Relaxed structures: F-43m InP(110) on Pnma NdScO3(001)

2 cells of InP(110) on 1 of NdScO3(001), with [001] along [100]; the film is strained by −1.5% and −3.9% in the plane and +2.0% along its normal. The learned potential PET-MAD placed the film on the substrate, for up to three pairs of terminations. DFT then relaxed up to 6 Å on each side of the interface, with the rest of the substrate held and the rest of the film rigid, and the same atoms of each slab alone.

The strained slab of F-43m InP(110) alone (22 In and 22 P atoms), relaxed in r2SCAN+rVV10:
44
Lattice="5.7957 0 0 0 8.0038 0 0 0 35.84" pbc="T T F"
P 1.538 1.988 7.053
P 1.538 5.99 7.053
In 2.831 3.989 7.744
In 2.831 7.991 7.743
In 0.362 1.987 9.331
In 0.362 5.989 9.331
P 4.639 3.988 9.469
P 4.639 7.99 9.469
P 1.709 1.987 11.523
P 1.709 5.989 11.523
In 3.229 3.988 11.586
In 3.229 7.99 11.586
In 0.356 1.985 13.675
P 4.641 3.987 13.675
In 0.356 5.987 13.675
P 4.641 7.989 13.675
P 1.743 1.986 15.797
In 3.254 3.986 15.797
P 1.743 5.988 15.797
In 3.254 7.988 15.797
In 0.356 1.985 17.919
P 4.641 3.987 17.919
In 0.356 5.987 17.919
P 4.641 7.989 17.919
P 1.743 1.986 20.041
In 3.254 3.986 20.041
P 1.743 5.988 20.041
In 3.254 7.988 20.041
In 0.356 1.985 22.163
P 4.641 3.987 22.163
In 0.356 5.987 22.163
P 4.641 7.989 22.163
In 3.23 3.989 24.246
In 3.23 7.991 24.246
P 1.711 1.988 24.309
P 1.711 5.989 24.309
P 4.634 3.988 26.367
P 4.634 7.99 26.367
In 0.351 1.987 26.49
In 0.351 5.989 26.49
In 2.831 3.991 28.085
In 2.831 7.993 28.085
P 1.545 1.989 28.771
P 1.545 5.991 28.771
